Relaxed structures from a DFT study of C on Se's site in free-standing monolayer WSSe (Janus 2H)

They can include metastable forms and reference structures, such as a clean host or a free molecule. Learned potentials proposed many of the starting structures, and made any amorphous part.

A slab (CS36Se35W36, charge +2), relaxed in r2SCAN+rVV10:
108
Lattice="19.4011 0 0 -9.7005 16.8018 0 0 0 19" pbc="T T F"
Se 9.701 7.471 7.748
Se 3.171 1.856 7.837
Se 6.443 1.863 7.774
Se 9.702 1.87 7.756
Se 12.959 1.861 7.775
Se 16.231 1.855 7.839
Se -1.571 4.601 7.84
Se 1.573 4.605 7.838
Se 4.826 4.655 7.786
Se 8.08 4.662 7.755
Se 11.322 4.662 7.755
Se 14.577 4.654 7.786
Se -3.226 7.446 7.771
Se 3.226 7.446 7.771
Se 0.001 7.456 7.781
Se 6.458 7.46 7.755
Se 12.944 7.459 7.755
Se -4.85 10.272 7.753
Se -1.613 10.26 7.761
Se 1.613 10.26 7.761
Se 4.851 10.272 7.754
Se 8.089 10.274 7.753
Se 11.313 10.275 7.753
Se -6.476 13.088 7.773
Se -3.242 13.07 7.76
Se 0.001 13.073 7.756
Se 3.243 13.069 7.76
Se 6.475 13.087 7.775
Se 9.701 13.102 7.785
Se -8.119 15.937 7.838
Se -4.866 15.881 7.784
Se -1.619 15.868 7.762
Se 1.62 15.868 7.762
Se 4.87 15.881 7.788
Se 8.117 15.932 7.837
C 0.004 1.885 8.738
W 9.701 5.61 9.45
W 8.078 8.397 9.448
W 11.325 8.398 9.448
W 9.701 0.01 9.458
W 4.842 2.798 9.496
W 8.077 2.795 9.457
W 11.326 2.795 9.458
W 14.559 2.798 9.497
W -3.209 5.592 9.493
W 0.001 5.626 9.516
W 3.213 5.592 9.494
W 6.472 5.593 9.461
W 12.93 5.592 9.461
W -4.848 8.411 9.455
W -1.624 8.395 9.469
W 1.625 8.397 9.47
W 4.849 8.409 9.456
W -3.227 11.197 9.455
W 0 11.213 9.458
W 3.228 11.196 9.456
W 6.475 11.198 9.456
W 9.7 11.211 9.459
W 12.929 11.198 9.455
W -8.076 14.018 9.494
W -4.848 14.009 9.471
W -1.623 13.995 9.458
W 1.625 13.995 9.458
W 4.847 14.007 9.473
W 8.077 14.015 9.496
W -6.462 16.792 9.521
W -3.225 16.794 9.472
W 3.225 16.793 9.473
W 6.467 16.793 9.525
W -0.004 0.042 9.595
W -1.593 2.766 9.594
W 1.594 2.771 9.592
S 6.478 1.862 11.002
S 9.701 1.874 10.989
S 12.923 1.861 11.003
S 4.857 4.677 11.009
S 8.093 4.665 10.986
S 11.308 4.667 10.987
S 14.546 4.677 11.009
S -3.245 7.477 11.001
S 0.001 7.505 11.021
S 3.245 7.476 11.001
S 6.465 7.468 10.985
S 9.702 7.474 10.98
S 12.936 7.467 10.984
S -4.851 10.273 10.987
S -1.614 10.272 10.991
S 1.613 10.273 10.991
S 4.853 10.272 10.987
S 8.089 10.261 10.986
S 11.313 10.263 10.985
S -6.456 13.053 11
S -3.233 13.06 10.993
S 0.001 13.073 10.991
S 3.232 13.058 10.995
S 6.455 13.053 11.001
S 9.702 13.065 11.007
S -4.822 15.857 11.024
S -1.604 15.86 10.993
S 1.603 15.862 10.994
S 4.825 15.856 11.025
S 3.276 1.847 11.066
S 16.124 1.849 11.069
S -1.616 4.693 11.058
S 1.617 4.697 11.059
S -8.065 15.844 11.066
S 8.065 15.84 11.07
S 0.001 1.872 11.252

A slab (CS36Se35W36, charge +1, net moment 1 μB), relaxed in r2SCAN+rVV10:
108
Lattice="19.4011 0 0 -9.7005 16.8018 0 0 0 19" pbc="T T F"
Se 9.702 7.469 7.748
Se 3.167 1.858 7.836
Se 6.446 1.864 7.772
Se 9.702 1.868 7.755
Se 12.956 1.863 7.773
Se 16.234 1.858 7.836
Se -1.572 4.604 7.838
Se 1.575 4.608 7.837
Se 4.825 4.652 7.784
Se 8.077 4.663 7.755
Se 11.324 4.664 7.754
Se 14.578 4.652 7.785
Se -3.223 7.448 7.77
Se 3.224 7.448 7.771
Se 0.001 7.453 7.78
Se 6.46 7.461 7.755
Se 12.942 7.46 7.754
Se -4.849 10.269 7.753
Se -1.615 10.26 7.759
Se 1.615 10.261 7.759
Se 4.852 10.269 7.754
Se 8.087 10.275 7.754
Se 11.314 10.276 7.754
Se -6.476 13.087 7.771
Se -3.239 13.071 7.759
Se 0.001 13.069 7.755
Se 3.24 13.07 7.76
Se 6.476 13.087 7.773
Se 9.701 13.101 7.785
Se -8.117 15.936 7.838
Se -4.865 15.878 7.783
Se -1.62 15.869 7.76
Se 1.621 15.87 7.76
Se 4.868 15.879 7.787
Se 8.114 15.932 7.838
C 0.005 1.877 8.726
W 9.7 5.603 9.448
W 8.082 8.399 9.448
W 11.321 8.401 9.447
W 9.7 0.002 9.455
W 4.841 2.792 9.493
W 8.082 2.797 9.455
W 11.322 2.799 9.455
W 14.559 2.792 9.493
W -3.214 5.596 9.491
W 0 5.62 9.516
W 3.218 5.596 9.492
W 6.466 5.596 9.459
W 12.937 5.595 9.459
W -4.848 8.403 9.454
W -1.618 8.399 9.468
W 1.619 8.401 9.468
W 4.848 8.403 9.455
W -6.467 11.201 9.454
W -3.231 11.2 9.454
W 0 11.205 9.455
W 3.233 11.199 9.455
W 6.47 11.202 9.455
W 9.7 11.207 9.459
W -8.076 14.017 9.492
W -4.849 14.002 9.469
W -1.617 13.998 9.456
W 1.619 14 9.456
W 4.847 14.002 9.471
W 8.078 14.014 9.494
W -6.457 16.794 9.519
W -3.229 16.798 9.469
W 3.229 16.796 9.471
W 6.462 16.797 9.522
W -0.005 0.046 9.59
W -1.584 2.768 9.589
W 1.585 2.773 9.588
S 6.48 1.864 10.999
S 9.702 1.87 10.985
S 12.921 1.863 11
S 4.857 4.672 11.006
S 8.089 4.666 10.984
S 11.312 4.668 10.984
S 14.547 4.673 11.005
S -3.241 7.479 10.998
S 0.001 7.502 11.019
S 3.241 7.478 10.999
S 6.468 7.469 10.983
S 9.702 7.47 10.977
S 12.934 7.467 10.982
S -4.85 10.269 10.984
S -1.616 10.273 10.989
S 1.616 10.275 10.989
S 4.853 10.269 10.984
S 8.086 10.262 10.983
S 11.316 10.264 10.983
S -6.457 13.054 10.999
S -3.229 13.061 10.99
S 0.001 13.07 10.987
S 3.228 13.059 10.991
S 6.456 13.055 11
S 9.703 13.064 11.005
S -4.821 15.854 11.02
S -1.606 15.862 10.991
S 1.606 15.864 10.992
S 4.825 15.854 11.021
S 3.271 1.85 11.06
S 16.129 1.853 11.063
S -1.619 4.695 11.056
S 1.619 4.7 11.056
S -8.062 15.847 11.059
S 8.06 15.843 11.063
S 0.002 1.869 11.252

A slab (CS36Se35W36), relaxed in r2SCAN+rVV10:
108
Lattice="19.4011 0 0 -9.7005 16.8018 0 0 0 19" pbc="T T F"
Se 9.701 7.467 7.748
Se 3.163 1.859 7.837
Se 6.446 1.864 7.77
Se 9.701 1.867 7.753
Se 12.956 1.864 7.769
Se 16.239 1.859 7.836
Se -1.574 4.609 7.836
Se 1.576 4.609 7.837
Se 4.823 4.65 7.783
Se 8.076 4.664 7.753
Se 11.327 4.664 7.753
Se 14.58 4.65 7.783
Se -3.22 7.449 7.77
Se 0.001 7.45 7.781
Se 3.222 7.449 7.77
Se 6.461 7.46 7.753
Se 12.942 7.46 7.753
Se -4.85 10.267 7.753
Se -1.615 10.261 7.757
Se 1.617 10.261 7.757
Se 4.851 10.267 7.753
Se 8.086 10.276 7.753
Se 11.316 10.276 7.753
Se -6.475 13.087 7.769
Se -3.238 13.071 7.757
Se 0.001 13.067 7.753
Se 3.239 13.071 7.757
Se 6.477 13.087 7.769
Se 9.701 13.1 7.783
Se -8.112 15.933 7.836
Se -4.864 15.876 7.781
Se -1.621 15.87 7.757
Se 1.623 15.87 7.757
Se 4.866 15.876 7.781
Se 8.114 15.933 7.836
C 0.001 1.866 8.714
W 9.701 5.599 9.446
W 8.083 8.401 9.446
W 11.319 8.401 9.446
W 9.701 -0.001 9.451
W 4.843 2.788 9.49
W 8.083 2.799 9.452
W 11.32 2.798 9.452
W 14.56 2.788 9.49
W -3.218 5.599 9.49
W 0.001 5.614 9.517
W 3.22 5.599 9.49
W 6.462 5.597 9.457
W 12.94 5.597 9.457
W -4.848 8.399 9.452
W -1.615 8.404 9.466
W 1.616 8.404 9.466
W 4.849 8.399 9.452
W -6.466 11.203 9.452
W -3.233 11.201 9.451
W 0.001 11.202 9.452
W 3.234 11.201 9.451
W 6.468 11.203 9.452
W 9.701 11.207 9.457
W -8.077 14.014 9.49
W -4.846 14 9.466
W -1.615 14 9.452
W 1.617 14 9.452
W 4.847 14 9.466
W 8.078 14.014 9.49
W -6.454 16.794 9.517
W -3.23 16.798 9.466
W 3.232 16.798 9.466
W 6.455 16.794 9.517
W 0.001 0.05 9.586
W -1.572 2.774 9.586
W 1.574 2.774 9.586
S 6.482 1.863 10.995
S 9.701 1.867 10.98
S 12.92 1.863 10.995
S 4.855 4.669 11.002
S 8.087 4.668 10.98
S 11.316 4.668 10.979
S 14.548 4.668 11.002
S -3.238 7.481 10.995
S 0.001 7.5 11.016
S 3.239 7.481 10.995
S 6.47 7.468 10.979
S 9.701 7.467 10.973
S 12.933 7.468 10.979
S -4.85 10.267 10.98
S -1.617 10.276 10.986
S 1.619 10.276 10.986
S 4.852 10.267 10.98
S 8.084 10.264 10.979
S 11.318 10.264 10.979
S -6.457 13.056 10.995
S -3.225 13.062 10.986
S 0.001 13.067 10.982
S 3.227 13.062 10.986
S 6.458 13.056 10.995
S 9.701 13.063 11.002
S -4.821 15.851 11.016
S -1.607 15.864 10.986
S 1.609 15.864 10.986
S 4.822 15.851 11.016
S 3.267 1.853 11.053
S 16.136 1.853 11.053
S -1.621 4.701 11.053
S 1.622 4.701 11.053
S -8.056 15.846 11.053
S 8.057 15.846 11.053
S 0.001 1.866 11.252

A slab (CS36Se35W36, net moment 2 μB), relaxed in r2SCAN+rVV10:
108
Lattice="19.4011 0 0 -9.7005 16.8018 0 0 0 19" pbc="T T F"
Se 9.702 7.467 7.748
Se 3.153 1.868 7.827
Se 6.44 1.868 7.77
Se 9.703 1.866 7.757
Se 12.962 1.864 7.772
Se 16.25 1.867 7.829
Se -1.574 4.587 7.835
Se 1.579 4.601 7.824
Se 4.828 4.654 7.778
Se 8.076 4.663 7.755
Se 11.326 4.663 7.754
Se 14.579 4.651 7.783
Se -3.219 7.443 7.768
Se 0.001 7.439 7.783
Se 3.22 7.443 7.773
Se 6.46 7.463 7.755
Se 12.942 7.46 7.754
Se -4.849 10.267 7.754
Se -1.615 10.257 7.761
Se 1.616 10.26 7.761
Se 4.851 10.268 7.758
Se 8.084 10.275 7.754
Se 11.316 10.277 7.754
Se -6.481 13.091 7.767
Se -3.241 13.074 7.76
Se 0.003 13.068 7.757
Se 3.241 13.072 7.762
Se 6.479 13.092 7.774
Se 9.701 13.097 7.781
Se -8.131 15.944 7.834
Se -4.871 15.881 7.776
Se -1.624 15.871 7.76
Se 1.626 15.872 7.762
Se 4.88 15.885 7.793
Se 8.121 15.934 7.826
C 0.018 1.868 8.571
W 9.7 5.599 9.447
W 8.084 8.4 9.447
W 11.32 8.402 9.446
W 6.463 -0.001 9.466
W 9.699 0 9.455
W 12.935 -0.001 9.472
W 16.179 0.004 9.522
W 4.836 2.8 9.486
W 8.082 2.796 9.454
W 11.324 2.8 9.455
W 14.563 2.793 9.49
W -3.22 5.595 9.488
W 0.005 5.603 9.514
W 3.228 5.586 9.488
W 6.463 5.599 9.458
W 12.938 5.596 9.458
W -4.845 8.397 9.453
W -1.615 8.394 9.468
W 1.614 8.401 9.469
W 4.847 8.399 9.455
W -6.465 11.205 9.452
W -3.233 11.202 9.453
W 0 11.201 9.456
W 3.234 11.2 9.456
W 6.47 11.206 9.456
W 9.698 11.205 9.458
W -8.084 14.014 9.486
W -4.856 14.006 9.465
W -1.615 14 9.455
W 1.619 14.003 9.457
W 4.848 14.001 9.472
W 8.088 14.014 9.49
W -6.455 16.798 9.509
W -0.022 0.084 9.577
W -1.549 2.745 9.581
W 1.541 2.766 9.572
S 3.249 1.857 11.045
S 6.473 1.867 10.996
S 9.702 1.868 10.983
S 12.925 1.865 11.001
S -1.621 4.676 11.049
S 4.86 4.67 11.006
S 8.087 4.666 10.98
S 11.314 4.669 10.982
S 14.548 4.672 11.003
S -3.237 7.475 11
S 0.001 7.488 11.017
S 3.237 7.472 10.997
S 6.469 7.47 10.982
S 9.704 7.467 10.975
S 12.933 7.468 10.98
S -4.849 10.267 10.981
S -1.619 10.27 10.987
S 1.616 10.274 10.99
S 4.853 10.267 10.984
S 8.084 10.262 10.983
S 11.319 10.267 10.979
S -6.463 13.061 10.997
S -3.232 13.066 10.986
S 0.001 13.068 10.986
S 3.227 13.062 10.993
S 6.462 13.061 11
S 9.705 13.06 11.004
S -8.076 15.863 11.043
S -4.83 15.857 11.017
S -1.613 15.865 10.987
S 1.609 15.867 10.991
S 4.836 15.859 11.017
S 16.146 1.865 11.061
S 1.62 4.691 11.053
S 8.067 15.847 11.063
S 0.005 1.867 11.252

A slab (CS36Se35W36), relaxed in HSE06:
108
Lattice="19.3317 0 0 -9.6658 16.7417 0 0 0 19" pbc="T T F"
Se 6.423 1.858 7.785
Se 9.666 1.86 7.769
Se 12.909 1.858 7.785
Se 4.806 4.635 7.798
Se 8.047 4.648 7.768
Se 11.286 4.647 7.768
Se 14.526 4.635 7.798
Se -3.209 7.423 7.785
Se 0 7.423 7.799
Se 3.21 7.423 7.785
Se 6.438 7.435 7.768
Se 9.666 7.441 7.762
Se 12.895 7.435 7.768
Se -4.833 10.231 7.769
Se -1.61 10.225 7.773
Se 1.61 10.225 7.773
Se 4.833 10.231 7.769
Se 8.057 10.24 7.768
Se 11.275 10.24 7.768
Se -6.453 13.041 7.785
Se -3.227 13.025 7.773
Se 0 13.021 7.77
Se 3.227 13.025 7.773
Se 6.453 13.041 7.785
Se 9.666 13.053 7.798
Se -4.848 15.82 7.799
Se -1.616 15.814 7.773
Se 1.617 15.814 7.774
Se 4.849 15.82 7.799
Se 3.153 1.853 7.852
Se 16.179 1.853 7.852
Se -1.57 4.595 7.852
Se 1.57 4.595 7.852
Se -8.083 15.875 7.852
Se 8.083 15.875 7.852
C 0 1.86 8.749
W 9.666 0 9.463
W 4.826 2.779 9.501
W 8.053 2.789 9.463
W 11.279 2.789 9.464
W 14.506 2.779 9.501
W -3.208 5.58 9.501
W 0 5.593 9.53
W 3.209 5.58 9.501
W 6.439 5.578 9.467
W 9.666 5.579 9.456
W 12.893 5.578 9.468
W -4.831 8.37 9.464
W -1.61 8.374 9.478
W 1.611 8.374 9.478
W 4.832 8.37 9.463
W 8.054 8.371 9.456
W 11.278 8.371 9.456
W -6.444 11.163 9.463
W -3.222 11.161 9.463
W 0 11.162 9.464
W 3.222 11.161 9.463
W 6.444 11.163 9.463
W 9.666 11.166 9.467
W 4.83 13.95 9.478
W -8.048 13.963 9.501
W -4.829 13.95 9.478
W -1.61 13.951 9.464
W 1.61 13.951 9.464
W 8.049 13.963 9.501
W -6.433 16.735 9.529
W -3.219 16.739 9.478
W 3.219 16.739 9.479
W 6.433 16.735 9.53
W 0 0.036 9.6
W -1.58 2.772 9.6
W 1.58 2.772 9.599
S 6.459 1.858 11.004
S 9.666 1.861 10.988
S 12.873 1.858 11.004
S 4.838 4.653 11.009
S 8.058 4.652 10.986
S 11.274 4.652 10.987
S 14.494 4.653 11.009
S 6.447 7.442 10.986
S 9.666 7.441 10.98
S 12.885 7.442 10.987
S -3.228 7.455 11.004
S 0 7.474 11.024
S 3.228 7.455 11.004
S -4.834 10.23 10.988
S -1.612 10.24 10.995
S 1.613 10.24 10.994
S 4.834 10.23 10.987
S 8.055 10.228 10.986
S 11.277 10.228 10.987
S -6.434 13.009 11.004
S -3.214 13.015 10.994
S 0 13.021 10.99
S 3.215 13.015 10.995
S 6.435 13.009 11.004
S 9.666 13.015 11.009
S -4.804 15.795 11.024
S -1.602 15.808 10.994
S 1.602 15.808 10.995
S 4.804 15.795 11.024
S 3.26 1.847 11.065
S 16.073 1.847 11.065
S -1.618 4.689 11.065
S 1.619 4.689 11.065
S -8.025 15.786 11.065
S 8.026 15.785 11.065
S 0 1.86 11.238

A slab (CS36Se35W36, charge -1, net moment 1 μB), relaxed in r2SCAN+rVV10:
108
Lattice="19.4011 0 0 -9.7005 16.8018 0 0 0 19" pbc="T T F"
Se 9.701 7.467 7.745
Se 3.15 1.869 7.83
Se 6.438 1.866 7.768
Se 9.701 1.866 7.752
Se 12.964 1.865 7.767
Se 16.254 1.867 7.829
Se -1.575 4.592 7.829
Se 1.577 4.592 7.83
Se 4.823 4.651 7.779
Se 8.075 4.662 7.751
Se 11.327 4.662 7.751
Se 14.579 4.651 7.778
Se -3.218 7.442 7.767
Se 0.001 7.436 7.781
Se 3.219 7.442 7.768
Se 6.46 7.461 7.751
Se 12.943 7.461 7.751
Se -4.85 10.267 7.752
Se -1.615 10.258 7.756
Se 1.616 10.257 7.756
Se 4.85 10.267 7.752
Se 8.085 10.277 7.751
Se 11.317 10.278 7.751
Se -6.48 13.093 7.768
Se -3.241 13.073 7.756
Se 0 13.067 7.751
Se 3.242 13.073 7.756
Se 6.481 13.093 7.767
Se 9.701 13.099 7.779
Se -8.127 15.941 7.831
Se -4.877 15.884 7.782
Se -1.625 15.872 7.757
Se 1.625 15.872 7.756
Se 4.877 15.882 7.781
Se 8.129 15.94 7.83
C 0.001 1.866 8.572
W 9.701 -0.001 9.449
W 11.323 2.797 9.45
W 9.701 5.598 9.442
W -4.845 8.398 9.45
W 4.846 8.398 9.45
W 8.083 8.401 9.442
W 11.32 8.401 9.442
W -6.466 11.206 9.45
W -3.232 11.201 9.449
W 0 11.2 9.449
W 3.234 11.201 9.449
W 6.467 11.206 9.45
W -1.616 14.001 9.449
W 1.617 14.001 9.449
W 3.235 -0.001 9.515
W 4.839 2.796 9.487
W 8.08 2.797 9.45
W 14.564 2.794 9.485
W -3.222 5.591 9.485
W 0 5.601 9.514
W 3.224 5.592 9.487
W 6.462 5.597 9.454
W 12.94 5.597 9.453
W -1.613 8.398 9.464
W 1.614 8.398 9.464
W 9.701 11.207 9.454
W -8.085 14.014 9.486
W -4.85 14.005 9.465
W 4.851 14.004 9.464
W 8.086 14.013 9.486
W -3.236 16.8 9.465
W 3.237 16.799 9.464
W 6.466 16.8 9.514
W 0.001 0.088 9.577
W -1.54 2.755 9.576
W 1.54 2.756 9.577
S 3.252 1.861 11.049
S 6.476 1.865 10.994
S 9.701 1.866 10.977
S 12.927 1.864 10.993
S 16.15 1.859 11.048
S -1.62 4.684 11.048
S 1.621 4.685 11.048
S 4.856 4.67 11.001
S 8.087 4.666 10.976
S 11.316 4.666 10.975
S 14.546 4.669 10.999
S -3.235 7.474 10.993
S 0 7.489 11.013
S 3.236 7.475 10.994
S 6.469 7.469 10.976
S 9.701 7.467 10.969
S 12.934 7.469 10.975
S -4.85 10.267 10.976
S -1.617 10.274 10.982
S 1.618 10.274 10.982
S 4.85 10.267 10.977
S 8.083 10.265 10.976
S 11.319 10.266 10.975
S -6.461 13.062 10.993
S -3.227 13.064 10.982
S 0 13.067 10.978
S 3.228 13.064 10.982
S 6.462 13.061 10.994
S 9.701 13.061 11
S -8.069 15.855 11.048
S -4.831 15.857 11.013
S -1.611 15.865 10.982
S 1.611 15.865 10.982
S 4.831 15.857 11.013
S 8.07 15.855 11.048
S 0.001 1.866 11.255

A slab (CS36Se35W36, charge -1, net moment 1 μB), relaxed in HSE06:
108
Lattice="19.3317 0 0 -9.6658 16.7417 0 0 0 19" pbc="T T F"
Se 3.139 1.861 7.836
Se 6.416 1.859 7.778
Se 9.666 1.86 7.764
Se 12.916 1.86 7.778
Se 16.193 1.861 7.836
Se -1.57 4.578 7.836
Se 1.571 4.578 7.836
Se 4.807 4.635 7.787
Se 8.046 4.646 7.763
Se 11.286 4.646 7.762
Se 14.525 4.635 7.787
Se -3.207 7.416 7.778
Se 0 7.412 7.791
Se 3.208 7.416 7.778
Se 6.436 7.435 7.763
Se 9.666 7.441 7.757
Se 12.896 7.435 7.763
Se -4.833 10.231 7.764
Se -1.61 10.222 7.768
Se 1.61 10.222 7.768
Se 4.833 10.231 7.764
Se 8.056 10.24 7.763
Se 11.276 10.24 7.763
Se -6.458 13.046 7.778
Se -3.229 13.026 7.768
Se 0 13.021 7.764
Se 3.23 13.026 7.768
Se 6.458 13.046 7.778
Se 9.666 13.052 7.787
Se -4.858 15.826 7.791
Se -1.619 15.815 7.768
Se 1.619 15.815 7.768
Se 4.858 15.826 7.791
Se -8.097 15.883 7.836
Se 8.097 15.883 7.836
C 0 1.86 8.572
W 9.666 5.579 9.45
W 8.053 8.372 9.45
W 11.278 8.372 9.45
W 3.224 -0.001 9.517
W 6.441 -0.002 9.471
W 9.666 -0.001 9.457
W 12.891 -0.001 9.47
W 16.108 -0.001 9.517
W 4.82 2.786 9.49
W 8.05 2.787 9.457
W 11.282 2.787 9.457
W 14.512 2.786 9.489
W -3.212 5.571 9.489
W 0 5.582 9.517
W 3.212 5.571 9.489
W 6.438 5.577 9.46
W 12.893 5.577 9.46
W -4.828 8.368 9.457
W -1.608 8.369 9.47
W 1.608 8.368 9.47
W 4.828 8.368 9.457
W -6.444 11.166 9.457
W -3.222 11.161 9.457
W 0 11.161 9.457
W 3.222 11.161 9.456
W 6.444 11.166 9.457
W 9.666 11.167 9.46
W -8.058 13.964 9.49
W -4.833 13.955 9.471
W -1.611 13.951 9.457
W 1.611 13.951 9.457
W 4.834 13.955 9.47
W 8.058 13.964 9.489
W 0 0.084 9.578
W -1.538 2.748 9.578
W 1.538 2.748 9.578
S 3.24 1.853 11.048
S 6.45 1.859 10.996
S 9.666 1.861 10.98
S 12.881 1.859 10.995
S 16.092 1.853 11.048
S -1.614 4.669 11.048
S 1.614 4.669 11.048
S 4.838 4.653 11.002
S 8.057 4.65 10.979
S 11.275 4.65 10.979
S 14.494 4.653 11.001
S -3.224 7.447 10.995
S 3.224 7.447 10.995
S 6.445 7.442 10.979
S 9.666 7.441 10.973
S 12.887 7.442 10.979
S 0 7.462 11.014
S -4.833 10.231 10.98
S -1.611 10.237 10.986
S 1.612 10.237 10.986
S 4.833 10.231 10.98
S 8.054 10.229 10.979
S 11.278 10.229 10.979
S -6.44 13.016 10.996
S -3.217 13.018 10.986
S 0 13.021 10.982
S 3.217 13.018 10.986
S 6.44 13.016 10.995
S 9.666 13.016 11.002
S -8.04 15.799 11.048
S -4.814 15.801 11.014
S -1.605 15.809 10.986
S 1.606 15.809 10.986
S 4.814 15.801 11.014
S 8.04 15.799 11.048
S 0 1.86 11.243

A slab (CS36Se35W36, charge -2), relaxed in r2SCAN+rVV10:
108
Lattice="19.4011 0 0 -9.7005 16.8018 0 0 0 19" pbc="T T F"
Se 6.439 1.865 7.747
Se 9.701 1.866 7.738
Se 12.963 1.865 7.747
Se 8.077 4.663 7.736
Se 11.326 4.662 7.736
Se -3.218 7.443 7.747
Se 3.219 7.443 7.747
Se 6.461 7.463 7.736
Se 9.701 7.467 7.732
Se 12.942 7.462 7.736
Se -4.849 10.267 7.738
Se -1.615 10.256 7.741
Se 1.616 10.256 7.742
Se 4.85 10.267 7.739
Se 8.085 10.276 7.736
Se 11.318 10.275 7.736
Se -6.48 13.092 7.747
Se -3.242 13.074 7.741
Se 0.001 13.067 7.737
Se 3.243 13.074 7.742
Se 6.481 13.092 7.747
Se -1.626 15.872 7.741
Se 1.627 15.872 7.741
Se 3.151 1.88 7.8
Se 16.252 1.879 7.801
Se -1.585 4.588 7.8
Se 1.588 4.588 7.8
Se 4.831 4.655 7.758
Se 14.572 4.655 7.757
Se 0.001 7.428 7.761
Se 9.701 13.091 7.757
Se -8.136 15.933 7.8
Se -4.884 15.888 7.761
Se 4.884 15.887 7.761
Se 8.137 15.933 7.8
C 0 1.866 8.484
W 6.46 -0.001 9.446
W 12.942 -0.002 9.446
W 8.078 2.794 9.434
W 11.324 2.794 9.434
W 6.465 5.599 9.438
W 9.701 5.597 9.428
W 12.938 5.598 9.437
W -4.842 8.398 9.434
W -1.611 8.394 9.446
W 1.613 8.394 9.446
W 4.843 8.398 9.435
W 8.082 8.402 9.428
W 11.32 8.402 9.428
W -6.465 11.208 9.434
W -3.232 11.201 9.434
W 0.001 11.2 9.434
W 3.233 11.201 9.434
W 6.466 11.208 9.434
W 9.701 11.204 9.437
W -4.853 14.008 9.445
W -1.617 14.001 9.434
W 1.618 14.001 9.434
W 4.854 14.008 9.446
W 0.001 16.8 9.434
W 3.226 0.005 9.486
W 16.176 0.004 9.487
W 0 0.139 9.535
W -1.495 2.729 9.536
W 1.495 2.729 9.535
W 4.848 2.805 9.462
W 14.554 2.804 9.462
W 0.001 5.59 9.487
W 3.238 5.595 9.462
W 16.166 5.596 9.462
W 8.09 14 9.462
W 11.312 14 9.462
S 3.238 1.872 11.014
S 6.472 1.863 10.978
S 9.701 1.865 10.961
S 12.93 1.863 10.977
S 16.163 1.87 11.014
S -1.622 4.668 11.014
S 1.624 4.667 11.014
S 4.861 4.672 10.982
S 8.087 4.665 10.96
S 11.316 4.665 10.96
S 14.543 4.672 10.982
S -3.232 7.473 10.978
S 0.001 7.474 10.99
S 3.234 7.472 10.978
S 6.468 7.47 10.96
S 9.701 7.467 10.954
S 12.935 7.47 10.96
S -4.848 10.268 10.961
S -1.616 10.27 10.965
S 1.617 10.27 10.965
S 4.849 10.268 10.961
S 8.082 10.266 10.96
S 11.321 10.266 10.96
S -6.461 13.065 10.977
S -3.23 13.067 10.965
S 0 13.068 10.962
S 3.231 13.066 10.965
S 6.462 13.065 10.978
S 9.701 13.057 10.982
S -8.085 15.862 11.014
S -4.843 15.864 10.99
S -1.614 15.866 10.965
S 1.615 15.866 10.965
S 4.844 15.864 10.99
S 8.086 15.861 11.014
S 0 1.866 11.268

A slab (CS36Se35W36, charge -2, net moment 2 μB), relaxed in r2SCAN+rVV10:
108
Lattice="19.4011 0 0 -9.7005 16.8018 0 0 0 19" pbc="T T F"
Se 9.701 7.467 7.746
Se 3.148 1.868 7.828
Se 6.439 1.865 7.768
Se 9.702 1.866 7.755
Se 12.964 1.866 7.767
Se 16.253 1.868 7.83
Se -1.575 4.592 7.83
Se 1.576 4.592 7.829
Se 4.823 4.65 7.78
Se 8.076 4.662 7.754
Se 11.328 4.662 7.754
Se 14.581 4.651 7.78
Se -3.218 7.442 7.768
Se 0.001 7.437 7.782
Se 3.219 7.442 7.768
Se 6.459 7.462 7.754
Se 12.942 7.461 7.753
Se -4.85 10.267 7.756
Se -1.615 10.257 7.76
Se 1.617 10.257 7.76
Se 4.851 10.268 7.755
Se 8.085 10.278 7.754
Se 11.317 10.277 7.753
Se -6.48 13.093 7.768
Se -3.241 13.073 7.76
Se 0.001 13.067 7.754
Se 3.242 13.074 7.76
Se 6.482 13.093 7.767
Se 9.702 13.101 7.78
Se -8.128 15.941 7.829
Se -4.876 15.883 7.782
Se -1.625 15.872 7.76
Se 1.627 15.872 7.76
Se 4.877 15.883 7.784
Se 8.128 15.941 7.829
C -0.001 1.866 8.569
W 8.078 2.794 9.45
W 11.326 2.795 9.449
W 9.701 5.601 9.443
W 4.843 8.398 9.45
W 8.085 8.4 9.443
W 11.318 8.401 9.441
W -3.232 11.201 9.449
W 6.467 11.21 9.449
W 1.616 14 9.45
W 3.234 -0.001 9.512
W 6.462 0 9.463
W 9.703 0 9.45
W 12.937 0.002 9.465
W 16.168 0 9.512
W 4.839 2.792 9.483
W 14.564 2.792 9.484
W -3.22 5.593 9.484
W 0 5.601 9.512
W 3.221 5.593 9.483
W 6.462 5.596 9.452
W 12.942 5.598 9.454
W -4.844 8.395 9.45
W -1.614 8.396 9.465
W 1.616 8.396 9.463
W -6.468 11.209 9.45
W 0 11.202 9.451
W 3.235 11.202 9.451
W 9.703 11.209 9.454
W -8.083 14.016 9.483
W -4.853 14.005 9.464
W -1.615 14 9.452
W 4.854 14.002 9.465
W 8.084 14.015 9.484
W 0 0.09 9.574
W -1.538 2.755 9.575
W 1.536 2.753 9.572
S 3.25 1.861 11.043
S 6.474 1.864 10.991
S 9.703 1.868 10.974
S 12.928 1.866 10.992
S 16.151 1.859 11.045
S -1.62 4.686 11.045
S 1.62 4.683 11.043
S 4.855 4.669 10.994
S 8.086 4.667 10.971
S 11.316 4.666 10.972
S 14.549 4.669 10.996
S -3.235 7.473 10.992
S 0.002 7.488 11.01
S 3.236 7.473 10.991
S 6.468 7.468 10.971
S 9.702 7.467 10.967
S 12.933 7.469 10.973
S -4.85 10.267 10.973
S -1.617 10.273 10.98
S 1.618 10.271 10.979
S 4.853 10.268 10.974
S 8.083 10.267 10.971
S 11.319 10.265 10.973
S -6.463 13.063 10.991
S -3.229 13.064 10.98
S 0.002 13.068 10.978
S 3.229 13.065 10.98
S 6.464 13.062 10.992
S 9.702 13.064 10.995
S -8.069 15.855 11.044
S -4.831 15.858 11.009
S -1.612 15.867 10.979
S 1.613 15.865 10.98
S 4.833 15.857 11.009
S 8.07 15.857 11.044
S 0 1.866 11.254
